Relaxed structures from a DFT study of these cases:
- C on O's site with added H near the interface of amorphous SiO2 on amorphous InGaZnO4 (model 2)
- C on O's site near the interface of amorphous SiO2 on amorphous InGaZnO4 (model 2)

They can include metastable forms and reference structures, such as a clean host or a free molecule. Learned potentials proposed many of the starting structures, and made any amorphous part.

A periodic cell (CGa20In20O149Si35Zn20, charge -3, net moment 1 μB), relaxed in r2SCAN:
245
Lattice="11 0 0 0 11 0 0 0 26.7144" pbc="T T T"
O 6.997 1.462 0.138
In 8.397 5.858 0.123
In 0.014 9.02 0.071
O 3.491 9.05 0.148
Zn 9.012 1.12 0.219
O 7.229 3.991 0.511
Zn 10.687 3.513 0.624
O 6.696 7.005 0.743
O 6.832 9.602 0.953
O 9.768 10.519 0.987
Ga 2.564 10.527 1.116
O 9.72 7.743 1.233
Zn 2.654 7.562 1.269
Zn 6.087 0.389 1.456
O 9.493 2.376 1.745
O 3.943 6.225 1.671
O 4.244 0.02 1.818
Zn 2.322 2.546 1.752
O 1.431 9.178 1.807
O 0.99 4.047 2.012
O 1.613 0.84 2.147
O 9.045 5.304 2.092
In 8.514 9.177 2.278
Zn 10.544 0.728 2.444
Zn 10.673 6.516 2.378
In 7.859 3.41 2.56
In 5.697 6.656 2.59
O 3.601 3.336 2.865
O 1.468 6.82 2.917
O 6.545 1.83 3.165
In 2.83 5.222 3.186
O 7.462 7.607 3.459
Ga 4.506 10.208 3.481
O 8.903 10.796 3.528
O 6.701 5.018 3.617
Ga 1.58 8.565 3.645
O 3.488 8.705 3.695
O 6.319 10.153 3.749
In 0.045 3.627 3.839
Ga 8.457 5.938 3.855
Zn 4.78 2.343 3.981
O 0.125 1.627 4.22
Zn 1.877 0.81 4.281
Ga 7.32 0.621 4.441
O 9.076 4.037 4.384
O 4.409 6.232 4.415
O 10.044 6.711 4.408
O 3.82 0.6 4.488
O 0.872 10.002 4.613
Zn 10.056 0.092 5.142
O 1.569 4.627 5.065
Zn 6.854 8.638 5.116
Ga 5.697 5.107 5.317
Ga 3.68 7.684 5.457
O 1.758 7.768 5.538
O 8.596 1.347 5.619
O 4.553 3.582 5.559
O 4.99 8.992 5.952
Ga 2.758 3.582 6.129
In 0.219 6.302 6.125
O 6.616 6.711 6.112
O 8.269 9.56 6.092
O 6.15 0.946 6.188
O 2.325 1.767 6.276
In 9.012 3.242 6.418
O 6.997 4.202 6.41
In 4.266 0.059 6.511
Ga 1.048 9.461 6.465
O 10.942 10.96 6.93
O 3.95 6.646 7.029
O 9.503 5.294 7.127
Zn 7.836 0.375 7.277
Zn 6.115 2.66 7.267
Ga 7.688 5.775 7.327
O 2.648 9.871 7.261
Ga 0.863 1.462 7.427
O 10.869 3.004 7.42
O 10.837 8.301 7.447
Zn 5.534 7.731 7.49
Ga 9.017 8.82 7.57
O 2.797 4.083 7.889
O 8.02 2.247 8.118
O 1.047 6.075 8.196
Ga 2.945 5.924 8.362
O 8.149 7.398 8.359
O 4.398 0.6 8.576
Zn 0.014 4.472 8.693
O 8.357 10.12 8.775
Zn 3.32 2.48 8.874
O 5.377 3.03 9.007
O 1.641 1.407 9.1
O 7.145 5.233 9.076
O 5.386 8.726 9.054
Ga 0.648 7.8 9.228
In 3.501 9.698 9.172
O 2.561 7.725 9.543
Ga 8.583 2.682 9.798
O 4.137 5.725 9.807
Ga 8.686 6.159 9.804
Ga 5.617 4.609 9.931
O 0.522 9.567 10.037
Zn 9.845 10.544 9.985
O 9.464 4.371 10.116
O 9.939 1.484 10.181
O 10.295 7.069 10.224
In 7.027 8.918 10.283
In 5.228 1.294 10.446
Ga 0.672 1.979 10.538
O 1.026 3.813 10.789
O 3.656 2.63 10.859
O 7.33 2.139 11.077
Ga 3.691 7.072 11.114
O 3.507 10.611 11.058
O 7.869 7.1 11.186
O 6.106 10.583 11.332
O 8.754 9.716 11.499
Ga 2.707 3.919 11.654
O 5.83 4.708 11.767
In 1.576 10.134 11.755
Zn 10.529 4.667 11.864
O 5.3 7.827 11.866
O 0.925 1.117 12.129
O 2.958 5.693 12.228
In 9.652 7.928 12.249
O 2.711 8.275 12.255
In 7.694 0.406 12.37
Zn 6.891 3.355 12.662
In 4.427 9.629 12.736
O 10.789 6.285 12.821
In 6.694 6.375 12.779
Zn 1.454 7.069 13.157
O 0.323 9.036 13.338
O 10.167 3.354 13.359
O 2.534 3.451 13.441
O 8.04 4.737 13.424
O 6.193 1.757 13.456
O 9.012 0.678 13.825
O 2.471 10.461 13.803
In 0.83 2.209 13.902
O 8.179 7.582 13.855
In 3.451 5.106 14.245
O 5.577 10.411 14.246
O 5.269 6.242 14.427
Si 9.167 4.108 14.5
Si 1.161 9.861 14.498
Si 5.64 0.939 14.752
O 0.179 0.061 15.007
O 2.197 6.556 15.077
Si 9.54 10.978 15.142
O 4.203 1.535 15.232
O 8.183 3.018 15.288
Si 8.216 8.081 15.396
O 8.959 9.509 15.386
O 1.661 2.368 15.722
Si 5.32 7.239 15.734
O 4.059 8.258 15.702
C 10.114 4.818 15.804
O 1.47 8.96 15.803
O 6.647 8.104 15.858
O 6.622 1.111 16.051
Si 3.183 2.398 16.106
O 3.882 3.983 16.143
Si 2.537 7.792 16.078
Si 7.994 1.901 16.424
O 9.22 0.85 16.458
O 8.961 7.263 16.545
O 5.088 6.217 16.976
Si 9.494 5.82 17.107
Si 4.664 4.729 17.414
O 3.195 1.986 17.666
O 2.516 7.512 17.663
O 8.018 2.487 17.936
O 5.944 3.902 17.858
O 8.261 5.159 18.013
O 10.544 6.291 18.296
O 0.768 0.818 18.411
Si 7.442 3.877 18.501
O 3.659 4.813 18.657
Si 2.041 1.813 18.772
Si 2.597 7.928 19.219
O 1.421 3.217 19.279
O 9.894 9.805 19.293
O 3.018 9.472 19.46
Si 10.877 0.093 19.567
Si 10.889 6.6 19.818
O 1.19 7.561 19.899
O 2.918 1.109 19.95
O 3.705 7.053 19.991
O 7.374 3.824 20.126
Si 3.842 5.459 20.136
O 9.945 1.186 20.345
Si 2.585 10.636 20.512
O 0.169 5.182 20.591
O 9.761 7.491 20.596
O 0.987 10.551 20.632
Si 1.298 4.02 20.682
O 5.303 5.256 20.72
Si 9.331 9.044 20.66
O 2.705 4.758 21.039
O 7.732 9.109 20.992
Si 6.521 4.431 21.361
Si 9.398 0.666 21.791
O 1.038 2.879 21.8
O 7.774 0.603 21.878
O 9.848 10.067 21.866
O 3.231 10.515 21.956
O 5.86 3.242 22.233
Si 7.264 10.075 22.241
O 7.369 5.442 22.264
O 5.676 9.902 22.342
O 10.026 1.61 22.932
Si 4.41 10.626 23.033
Si 0.474 2.307 23.194
O 4.885 1.117 23.403
O 9.65 5.077 23.411
O 8.731 7.467 23.366
Si 8.258 5.916 23.535
Si 5.317 2.651 23.618
O 7.888 9.833 23.722
O 1.37 1.23 24.02
O 3.959 3.385 24.17
O 0.481 3.527 24.228
O 0.978 6.035 24.278
Si 8.862 8.714 24.401
O 3.846 9.916 24.352
Si 10.796 4.945 24.52
O 6.483 2.85 24.731
O 3.274 7.351 24.81
O 10.332 9.143 24.826
O 7.568 5.674 24.94
Si 2.096 6.392 25.398
Si 4.006 8.692 25.391
O 5.6 8.445 25.471
Si 1.209 1.273 25.658
Si 3.473 3.526 25.713
O 8.142 8.284 25.804
O 2.776 4.968 25.904
O 10.237 4.943 26.055
O 10.781 1.834 26.169
O 2.383 2.373 26.221
O 1.554 10.819 26.255
Si 6.389 2.915 26.363
O 4.777 3.174 26.639
O 1.328 7.165 26.581
Si 6.735 8.385 26.598

A periodic cell (CGa20In20O149Si35Zn20, charge -2, net moment 2 μB), relaxed in r2SCAN:
245
Lattice="11 0 0 0 11 0 0 0 26.7144" pbc="T T T"
O 7.003 1.478 0.139
In 8.404 5.872 0.132
In 0.014 9.021 0.067
O 3.493 9.049 0.148
Zn 9.015 1.124 0.22
O 7.225 4.005 0.522
Zn 10.689 3.516 0.621
O 6.694 7.013 0.745
O 6.828 9.608 0.949
O 9.765 10.518 0.983
Ga 2.563 10.525 1.11
O 9.716 7.741 1.229
Zn 2.659 7.561 1.265
Zn 6.079 0.393 1.431
Zn 2.326 2.54 1.747
O 3.945 6.221 1.672
O 4.244 0.023 1.809
O 9.502 2.379 1.753
O 1.432 9.176 1.806
O 0.994 4.046 2.011
O 1.613 0.836 2.146
O 9.054 5.303 2.096
In 8.507 9.176 2.267
Zn 10.546 0.718 2.439
Zn 10.678 6.519 2.372
In 7.861 3.408 2.556
In 5.7 6.648 2.587
O 3.59 3.328 2.88
O 1.469 6.816 2.915
O 6.549 1.829 3.16
In 2.828 5.218 3.179
O 7.463 7.601 3.457
Ga 4.511 10.202 3.466
O 8.904 10.783 3.524
O 6.709 5.015 3.618
Ga 1.589 8.563 3.638
O 3.496 8.697 3.69
O 6.321 10.143 3.745
In 0.042 3.61 3.823
Ga 8.461 5.937 3.851
Zn 4.785 2.334 3.976
O 0.124 1.615 4.219
Zn 1.88 0.801 4.27
Ga 7.321 0.613 4.427
O 9.085 4.035 4.382
O 4.414 6.223 4.416
O 10.046 6.71 4.407
O 3.825 0.59 4.476
O 0.877 9.992 4.609
Zn 10.056 0.078 5.134
O 1.561 4.617 5.053
Zn 6.858 8.634 5.112
Ga 5.704 5.102 5.316
Ga 3.684 7.675 5.454
O 1.764 7.758 5.533
O 8.595 1.335 5.608
O 4.563 3.574 5.559
O 4.995 8.979 5.951
Ga 2.76 3.572 6.107
In 0.228 6.3 6.111
O 6.627 6.706 6.117
O 8.267 9.552 6.096
O 6.15 0.939 6.173
O 2.324 1.758 6.251
In 9.005 3.228 6.402
O 7.006 4.201 6.409
In 4.272 0.043 6.493
Ga 1.05 9.451 6.459
O 10.939 10.944 6.922
O 3.951 6.64 7.034
O 9.516 5.284 7.131
Zn 6.109 2.653 7.243
O 2.652 9.859 7.25
Zn 7.833 0.364 7.265
Ga 7.699 5.77 7.33
Ga 0.862 1.451 7.398
O 10.863 2.989 7.399
O 10.84 8.285 7.442
Zn 5.539 7.722 7.485
Ga 9.025 8.815 7.568
O 2.796 4.066 7.869
O 8.016 2.236 8.106
O 1.053 6.07 8.191
Ga 2.946 5.896 8.354
O 8.175 7.388 8.374
O 4.408 0.583 8.559
Zn 10.973 4.481 8.64
Zn 3.327 2.461 8.845
O 8.356 10.111 8.776
O 5.383 3.024 8.989
O 1.647 1.393 9.067
O 7.154 5.228 9.082
O 5.391 8.7 9.059
Ga 0.646 7.779 9.225
In 3.51 9.683 9.154
O 2.562 7.722 9.571
Ga 8.585 2.673 9.78
O 4.107 5.688 9.823
Ga 8.698 6.145 9.815
Ga 5.615 4.605 9.908
O 0.506 9.541 10.02
Zn 9.846 10.542 9.981
O 9.475 4.355 10.126
O 9.94 1.48 10.164
O 10.324 7.025 10.257
In 7.045 8.916 10.262
In 5.24 1.277 10.415
Ga 0.679 1.976 10.493
O 3.66 2.599 10.831
O 1.048 3.793 10.805
O 3.504 10.587 11.048
O 7.336 2.122 11.068
Ga 3.675 7.075 11.114
O 7.88 7.094 11.196
O 6.106 10.569 11.337
O 8.76 9.708 11.512
Ga 2.751 3.92 11.619
In 1.575 10.091 11.726
O 5.824 4.713 11.757
Zn 10.59 4.67 11.847
O 5.287 7.814 11.867
O 0.899 1.065 12.064
O 2.933 5.695 12.231
In 9.656 7.91 12.253
O 2.712 8.275 12.308
In 7.697 0.397 12.361
Zn 6.851 3.339 12.613
In 4.443 9.636 12.719
In 6.678 6.375 12.758
O 10.775 6.255 12.877
Zn 1.453 7.044 13.159
O 0.298 9.038 13.32
O 2.638 3.406 13.403
O 8.075 4.662 13.411
O 6.182 1.775 13.466
O 10.334 3.343 13.467
In 1.015 2.066 13.84
O 2.405 10.538 13.806
O 8.942 0.693 13.88
O 8.18 7.508 13.884
In 3.47 5.095 14.228
O 5.535 10.437 14.264
Si 9.194 4.028 14.428
O 5.284 6.232 14.429
Si 1.125 9.858 14.484
Si 5.604 0.969 14.752
O 0.15 0.061 15.021
O 2.168 6.493 15.113
O 4.161 1.558 15.235
Si 9.513 10.964 15.159
O 8.316 3.021 15.381
Si 8.164 8.088 15.39
O 8.984 9.465 15.365
O 1.645 2.513 15.706
C 9.97 5.035 15.74
Si 5.296 7.257 15.715
O 4.015 8.242 15.66
O 6.593 8.174 15.813
O 1.434 8.924 15.767
O 6.585 1.177 16.053
Si 3.171 2.451 16.116
Si 2.507 7.767 16.069
O 3.908 4.01 16.156
O 9.167 0.775 16.509
Si 7.987 1.873 16.465
O 8.81 7.26 16.613
O 5.11 6.253 16.98
Si 9.452 5.918 17.231
Si 4.685 4.764 17.42
O 3.164 2.007 17.662
O 2.503 7.535 17.664
O 5.975 3.942 17.856
O 8.009 2.463 17.974
O 8.318 5.113 18.079
O 10.585 6.345 18.306
O 0.751 0.848 18.414
Si 7.44 3.849 18.55
O 3.677 4.833 18.658
Si 2.026 1.835 18.784
Si 2.618 7.957 19.219
O 1.412 3.248 19.282
O 9.89 9.82 19.295
O 3.031 9.501 19.455
Si 10.87 0.111 19.573
Si 10.919 6.638 19.859
O 1.217 7.589 19.921
O 2.91 1.136 19.954
O 3.729 7.076 19.977
Si 3.853 5.482 20.139
O 7.366 3.806 20.162
O 9.94 1.203 20.351
Si 2.588 10.658 20.514
O 0.173 5.204 20.591
O 9.766 7.514 20.597
O 0.99 10.562 20.622
Si 1.306 4.039 20.695
O 5.314 5.27 20.719
Si 9.329 9.069 20.67
O 2.708 4.79 21.037
O 7.733 9.125 20.998
Si 6.508 4.435 21.39
Si 9.395 0.685 21.801
O 1.045 2.9 21.808
O 7.772 0.617 21.886
O 9.854 10.087 21.87
O 3.232 10.539 21.957
O 5.829 3.25 22.245
O 7.365 5.443 22.281
O 5.672 9.913 22.344
Si 7.259 10.089 22.25
O 10.029 1.63 22.936
Si 4.406 10.633 23.041
Si 0.478 2.32 23.203
O 4.886 1.118 23.428
O 9.652 5.086 23.416
O 8.726 7.475 23.365
Si 8.26 5.924 23.547
Si 5.303 2.655 23.637
O 7.889 9.842 23.726
O 1.373 1.24 24.024
O 3.944 3.385 24.184
O 0.485 3.537 24.238
O 0.978 6.042 24.279
O 3.834 9.91 24.348
Si 8.861 8.72 24.403
Si 10.796 4.955 24.526
O 6.476 2.871 24.739
O 3.276 7.345 24.814
O 10.333 9.147 24.824
O 7.574 5.682 24.953
Si 2.094 6.394 25.402
Si 4.004 8.69 25.389
O 5.6 8.449 25.465
Si 1.207 1.274 25.662
Si 3.465 3.53 25.728
O 8.142 8.289 25.807
O 2.764 4.97 25.919
O 10.239 4.951 26.061
O 10.778 1.836 26.17
O 2.379 2.372 26.237
O 1.55 10.818 26.254
Si 6.388 2.93 26.37
O 1.325 7.169 26.584
Si 6.732 8.389 26.594
O 4.773 3.18 26.651

A periodic cell (CGa20In20O149Si35Zn20, charge -1, net moment 1 μB), relaxed in r2SCAN:
245
Lattice="11 0 0 0 11 0 0 0 26.7144" pbc="T T T"
O 7.02 1.469 0.131
In 0.017 8.989 0.052
O 3.482 8.992 0.135
Zn 9.03 1.088 0.217
In 8.428 5.867 0.163
O 7.221 3.989 0.545
Zn 10.704 3.478 0.614
O 6.702 6.997 0.774
O 6.806 9.578 0.95
O 9.766 10.474 0.984
Ga 2.574 10.466 1.102
Zn 2.665 7.495 1.245
O 9.722 7.693 1.217
Zn 6.061 0.367 1.359
Zn 2.352 2.488 1.733
O 3.963 6.177 1.704
O 9.531 2.337 1.769
O 1.451 9.119 1.815
O 4.262 10.955 1.804
O 1.021 3.996 2.006
O 1.64 0.782 2.143
O 9.087 5.262 2.104
In 8.495 9.124 2.247
Zn 10.567 0.652 2.431
Zn 10.703 6.497 2.372
In 7.876 3.363 2.543
In 5.72 6.608 2.614
O 3.578 3.255 2.933
O 1.492 6.766 2.935
O 6.576 1.771 3.147
In 2.843 5.163 3.188
O 7.49 7.546 3.473
Ga 4.557 10.131 3.453
O 8.933 10.7 3.522
O 6.737 4.969 3.635
Ga 1.65 8.51 3.64
O 3.552 8.623 3.716
In 0.053 3.517 3.792
O 6.357 10.06 3.783
Ga 8.498 5.885 3.851
Zn 4.823 2.262 3.976
O 0.148 1.531 4.215
Zn 1.919 0.728 4.25
Ga 7.356 0.551 4.397
O 9.109 3.97 4.358
O 10.076 6.67 4.409
O 3.871 0.515 4.466
O 4.439 6.151 4.472
O 0.944 9.915 4.637
O 1.575 4.546 5.037
Zn 10.086 10.974 5.125
Zn 6.918 8.576 5.153
Ga 5.756 5.048 5.337
Ga 3.734 7.601 5.509
O 8.627 1.253 5.585
O 4.621 3.5 5.577
O 1.82 7.688 5.577
Ga 2.791 3.478 6.047
O 5.035 8.903 5.999
In 0.28 6.244 6.088
O 8.339 9.492 6.141
O 6.18 0.897 6.155
O 2.355 1.671 6.209
O 6.678 6.685 6.155
In 9.011 3.143 6.359
O 7.058 4.181 6.437
Ga 1.131 9.378 6.496
In 4.326 10.974 6.482
O 10.957 10.841 6.914
O 9.59 5.185 7.025
O 3.979 6.579 7.142
Zn 7.84 0.303 7.243
Zn 6.113 2.62 7.223
Ga 0.886 1.355 7.348
O 10.891 2.885 7.307
Ga 7.804 5.759 7.317
O 2.716 9.835 7.292
Zn 5.583 7.657 7.54
O 10.968 8.266 7.585
Ga 9.163 8.833 7.616
O 2.794 3.949 7.815
O 8.007 2.17 8.082
O 1.077 6.019 8.27
O 8.494 7.286 8.35
Ga 2.938 5.732 8.364
Zn 10.975 4.396 8.49
O 4.516 0.595 8.555
Zn 3.356 2.344 8.776
O 8.382 10.086 8.808
O 1.695 1.225 9.005
O 5.446 3.095 8.98
O 7.054 5.436 9.069
O 5.441 8.692 9.077
In 3.591 9.717 9.194
Ga 0.657 7.677 9.367
Ga 8.617 2.632 9.736
O 2.547 7.817 9.71
O 9.437 4.356 9.935
Ga 5.608 4.676 9.9
Ga 8.679 6.157 9.863
O 10.05 1.528 10.019
O 3.881 5.487 9.998
Zn 9.785 10.634 10.091
In 7.028 9.093 10.303
In 5.349 1.418 10.399
Ga 0.798 1.987 10.391
O 0.177 9.282 10.389
O 1.217 3.811 10.551
O 10.495 6.709 10.59
O 3.628 2.531 10.749
O 7.419 2.161 11.093
O 7.926 7.281 11.143
O 3.428 10.562 11.081
Ga 3.524 7.191 11.251
Ga 2.938 4.092 11.387
Zn 10.836 4.88 11.387
O 6.031 10.686 11.38
O 8.663 9.897 11.611
O 5.846 4.806 11.744
In 1.532 10.102 11.778
O 5.193 7.897 11.906
O 0.855 1.111 11.999
O 2.691 5.815 12.273
In 9.661 8.121 12.251
Zn 7.09 3.524 12.547
O 2.655 8.36 12.516
In 7.558 0.461 12.582
In 6.67 6.535 12.694
In 4.411 9.777 12.811
O 10.684 3.816 13.124
O 8.283 4.967 13.096
O 2.928 3.449 13.193
O 10.536 6.361 13.401
Zn 1.371 7.13 13.398
O 0.268 9.077 13.442
O 6.216 2.102 13.48
In 1.189 2.299 13.6
O 8.105 7.802 13.802
O 2.356 10.687 13.834
Si 9.75 4.964 13.853
O 8.957 0.863 13.967
In 3.538 5.135 14.169
O 5.746 10.722 14.203
O 5.378 6.226 14.441
Si 1.123 9.956 14.567
Si 5.697 1.26 14.762
O 0.128 0.079 15.165
O 2.236 6.514 15.153
Si 9.504 0.116 15.26
O 4.2 1.637 15.264
Si 8.21 8.195 15.369
O 1.665 2.676 15.506
O 8.866 9.65 15.51
O 8.588 3.455 15.627
O 4.126 8.254 15.632
C 9.39 4.588 15.665
Si 5.375 7.22 15.754
O 1.561 8.98 15.78
O 6.694 8.093 15.95
O 6.704 1.612 16.013
Si 3.135 2.521 16.074
Si 2.615 7.809 16.078
O 3.864 4.06 16.179
O 9.088 7.204 16.299
O 9.204 1.007 16.578
Si 8.114 2.183 16.567
O 5.109 6.231 17.008
Si 9.265 5.801 17.094
Si 4.598 4.781 17.48
O 2.999 1.996 17.579
O 2.63 7.554 17.66
O 5.819 3.893 18.002
O 7.97 5.356 17.983
O 8.066 2.695 18.095
O 10.438 6.077 18.191
O 0.664 0.795 18.399
Si 7.314 4.016 18.618
O 3.556 4.902 18.686
Si 1.926 1.797 18.752
Si 2.53 7.937 19.224
O 1.316 3.204 19.259
O 9.831 9.771 19.267
O 2.947 9.47 19.498
Si 10.799 0.063 19.572
Si 10.788 6.532 19.714
O 1.041 7.548 19.69
O 2.852 1.109 19.894
O 3.53 7.058 20.125
O 7.352 4.012 20.222
Si 3.721 5.467 20.207
O 9.861 1.142 20.354
O 9.636 7.422 20.448
O 0.096 5.165 20.547
Si 2.525 10.66 20.524
Si 9.247 8.988 20.615
O 0.927 10.56 20.639
Si 1.2 3.977 20.68
O 5.183 5.274 20.79
O 7.655 9.051 20.971
O 2.605 4.693 21.07
Si 6.424 4.507 21.457
Si 9.339 0.593 21.798
O 0.92 2.828 21.78
O 9.784 9.985 21.833
O 7.715 0.544 21.87
O 3.184 10.602 21.966
Si 7.196 10.02 22.226
O 5.825 3.237 22.252
O 5.606 9.86 22.317
O 7.229 5.522 22.383
O 9.984 1.502 22.957
Si 4.376 10.616 23.037
Si 0.414 2.242 23.195
O 9.574 5.032 23.43
O 8.762 7.45 23.393
O 4.914 1.079 23.45
Si 5.308 2.626 23.64
Si 8.221 5.928 23.595
O 7.826 9.784 23.706
O 1.355 1.2 24.02
O 3.94 3.344 24.185
O 0.414 3.473 24.216
O 0.939 5.98 24.274
O 3.813 9.87 24.338
Si 8.844 8.719 24.404
Si 10.748 4.896 24.515
O 6.477 2.873 24.744
O 3.242 7.302 24.795
O 10.305 9.185 24.828
O 7.56 5.704 25.016
Si 2.064 6.343 25.384
Si 3.985 8.64 25.368
O 5.58 8.389 25.463
Si 1.208 1.23 25.656
Si 3.462 3.493 25.725
O 8.132 8.294 25.817
O 2.749 4.929 25.914
O 10.225 4.9 26.064
O 10.786 1.793 26.184
O 2.381 2.328 26.237
O 1.551 10.773 26.255
Si 6.391 2.923 26.373
O 1.31 7.123 26.579
Si 6.715 8.356 26.59
O 4.77 3.153 26.658

A periodic cell (CGa20In20O149Si35Zn20, charge +1, net moment 1 μB), relaxed in r2SCAN:
245
Lattice="11 0 0 0 11 0 0 0 26.7144" pbc="T T T"
O 4.714 3.178 0.021
In 10.969 9.003 0.039
In 8.419 5.833 0.145
O 3.484 8.985 0.141
Zn 9.006 1.137 0.238
O 6.976 1.477 0.162
Zn 10.727 3.493 0.607
O 7.207 3.976 0.581
O 6.672 6.914 0.769
Zn 5.878 0.184 0.93
O 6.745 9.479 0.906
O 9.717 10.504 0.976
Ga 2.537 10.451 1.095
Zn 2.651 7.489 1.227
O 9.701 7.749 1.254
Zn 2.36 2.483 1.742
O 3.955 6.179 1.722
O 9.566 2.375 1.813
O 1.441 9.114 1.828
O 4.232 10.984 1.77
O 1.049 4.024 2.002
O 9.111 5.298 2.108
O 1.632 0.776 2.157
In 8.457 9.186 2.232
Zn 10.575 0.658 2.429
Zn 10.72 6.566 2.354
In 7.907 3.412 2.568
In 5.719 6.623 2.619
O 1.497 6.784 2.97
O 3.468 3.22 3.089
In 2.833 5.177 3.187
O 6.641 1.941 3.329
Ga 4.62 10.179 3.417
O 7.487 7.593 3.457
O 8.981 10.732 3.528
Ga 1.703 8.54 3.635
O 6.78 5.03 3.654
O 3.611 8.662 3.708
In 0.068 3.517 3.752
Ga 8.525 5.953 3.834
O 6.416 10.114 3.761
Zn 4.87 2.308 4.003
Zn 1.976 0.766 4.227
O 0.196 1.559 4.246
Ga 7.412 0.61 4.386
O 9.174 4.036 4.376
O 10.084 6.747 4.424
O 3.929 0.532 4.459
O 4.467 6.171 4.477
O 1.013 9.942 4.645
O 1.568 4.588 5.052
Zn 6.959 8.629 5.129
Zn 10.137 10.996 5.121
Ga 5.805 5.089 5.342
Ga 3.788 7.634 5.499
O 8.684 1.276 5.6
O 4.673 3.553 5.611
O 1.876 7.709 5.582
Ga 2.829 3.517 6.009
O 5.089 8.932 5.993
In 0.32 6.293 6.057
O 8.386 9.517 6.125
O 6.229 0.916 6.19
O 2.424 1.706 6.18
O 6.736 6.726 6.152
In 9.064 3.182 6.341
O 7.122 4.226 6.431
Ga 1.198 9.414 6.487
In 4.379 10.995 6.473
O 0.017 10.865 6.909
O 9.662 5.25 7.025
O 4.046 6.618 7.145
Zn 7.902 0.344 7.238
Zn 6.173 2.656 7.199
Ga 0.942 1.394 7.294
O 10.952 2.928 7.263
Ga 7.868 5.799 7.3
O 2.785 9.84 7.302
Zn 5.647 7.695 7.524
O 0.017 8.286 7.543
Ga 9.225 8.864 7.581
O 2.835 3.981 7.783
O 8.063 2.228 8.058
O 1.159 6.084 8.248
Ga 3.007 5.747 8.345
Zn 0.095 4.427 8.441
O 8.521 7.349 8.366
O 4.586 0.59 8.567
Zn 3.432 2.373 8.738
O 8.473 10.125 8.781
O 1.778 1.266 8.931
O 5.5 3.1 8.964
O 7.12 5.455 9.043
O 5.525 8.7 9.08
In 3.673 9.734 9.2
Ga 0.746 7.748 9.326
Ga 8.696 2.676 9.698
O 2.639 7.848 9.737
Ga 8.748 6.174 9.839
O 10.123 1.566 9.92
O 9.521 4.408 9.883
Ga 5.674 4.689 9.859
O 3.938 5.484 9.988
Zn 9.913 10.664 10.042
In 7.167 9.069 10.23
O 0.387 9.409 10.235
Ga 0.865 2.043 10.291
In 5.398 1.418 10.413
O 1.338 3.864 10.37
O 10.569 6.809 10.545
O 3.683 2.531 10.715
O 7.502 2.138 11.034
O 3.543 10.577 11.103
Zn 0.024 4.986 11.241
O 7.976 7.242 11.152
Ga 3.018 4.126 11.32
Ga 3.563 7.217 11.289
O 6.143 10.646 11.314
O 8.783 9.856 11.54
O 5.915 4.798 11.695
O 0.899 1.112 11.85
In 1.62 10.124 11.775
O 5.256 7.863 11.9
O 2.685 5.848 12.249
In 9.654 8.069 12.318
In 7.638 0.429 12.516
Zn 7.112 3.484 12.495
O 2.758 8.428 12.578
In 6.706 6.485 12.707
O 10.832 3.763 12.789
In 4.572 9.745 12.772
O 3.01 3.458 13.103
O 8.328 4.87 13.107
O 6.152 2.039 13.277
O 10.572 6.273 13.319
Zn 1.402 7.154 13.416
O 0.286 9.026 13.398
In 1.353 2.175 13.492
Si 9.877 4.785 13.632
O 8.098 7.774 13.805
O 2.158 10.86 13.816
O 8.897 0.655 14.022
In 3.495 5.093 14.199
O 5.784 10.74 14.194
O 5.369 6.151 14.412
Si 1.046 9.965 14.57
Si 5.739 1.32 14.683
O 9.931 4.108 15.111
O 2.228 6.495 15.138
O 4.249 1.652 15.244
O 0.02 10.954 15.291
O 1.696 2.649 15.386
Si 8.206 8.023 15.415
Si 9.405 10.983 15.38
O 4.147 8.195 15.587
Si 5.364 7.133 15.747
O 1.618 8.97 15.696
O 8.887 9.46 15.671
O 6.806 1.901 15.786
O 6.681 7.997 15.955
Si 3.124 2.477 16.054
Si 2.636 7.795 16.063
O 3.791 4.037 16.185
C 9.097 3.984 16.189
O 8.95 6.796 16.17
O 9.084 0.984 16.601
Si 8.185 2.329 16.59
O 5.071 6.149 16.987
Si 9.033 5.556 17.242
O 2.903 1.937 17.536
Si 4.494 4.743 17.516
O 2.641 7.572 17.64
O 5.628 3.788 18.101
O 7.883 2.623 18.152
O 7.716 5.319 18.168
O 10.226 5.977 18.26
O 0.583 0.776 18.419
Si 1.859 1.765 18.748
Si 7.119 3.909 18.729
O 3.432 4.954 18.685
Si 2.448 7.919 19.213
O 1.275 3.183 19.259
O 9.775 9.748 19.307
O 2.847 9.452 19.504
Si 10.73 0.05 19.607
O 0.94 7.496 19.568
Si 10.695 6.484 19.733
O 2.804 1.083 19.874
Si 3.639 5.47 20.225
O 3.41 7.056 20.169
O 7.213 3.856 20.323
O 9.789 1.124 20.392
O 9.594 7.4 20.509
Si 2.462 10.648 20.533
O 0.063 5.139 20.578
Si 1.16 3.944 20.689
Si 9.196 8.965 20.656
O 0.864 10.57 20.677
O 5.122 5.286 20.77
O 7.603 9.035 21.004
O 2.567 4.647 21.095
Si 6.306 4.483 21.503
Si 9.29 0.573 21.842
O 0.882 2.787 21.784
O 7.668 0.529 21.944
O 9.729 9.962 21.879
O 3.13 10.604 21.975
O 5.654 3.257 22.314
O 5.551 9.864 22.337
Si 7.142 10 22.257
O 7.152 5.491 22.401
O 9.958 1.471 23
Si 4.314 10.605 23.049
Si 0.387 2.217 23.205
O 9.518 4.976 23.434
O 8.736 7.396 23.397
O 4.831 1.06 23.524
Si 8.168 5.882 23.593
Si 5.202 2.612 23.696
O 7.75 9.721 23.745
O 1.337 1.192 24.052
O 0.398 3.456 24.225
O 3.843 3.329 24.257
O 0.879 5.974 24.29
O 3.766 9.834 24.348
Si 8.807 8.67 24.396
Si 10.704 4.869 24.503
O 6.383 2.872 24.79
O 3.183 7.265 24.824
O 10.255 9.169 24.828
O 7.516 5.655 25.023
Si 1.991 6.328 25.409
O 5.54 8.307 25.441
Si 3.948 8.599 25.36
Si 1.171 1.221 25.677
Si 3.397 3.498 25.791
O 8.12 8.2 25.82
O 2.659 4.919 25.987
O 10.198 4.883 26.066
O 10.758 1.8 26.211
O 2.343 2.305 26.309
O 1.496 10.756 26.274
Si 6.332 2.943 26.413
O 1.254 7.127 26.609
Si 6.684 8.244 26.551
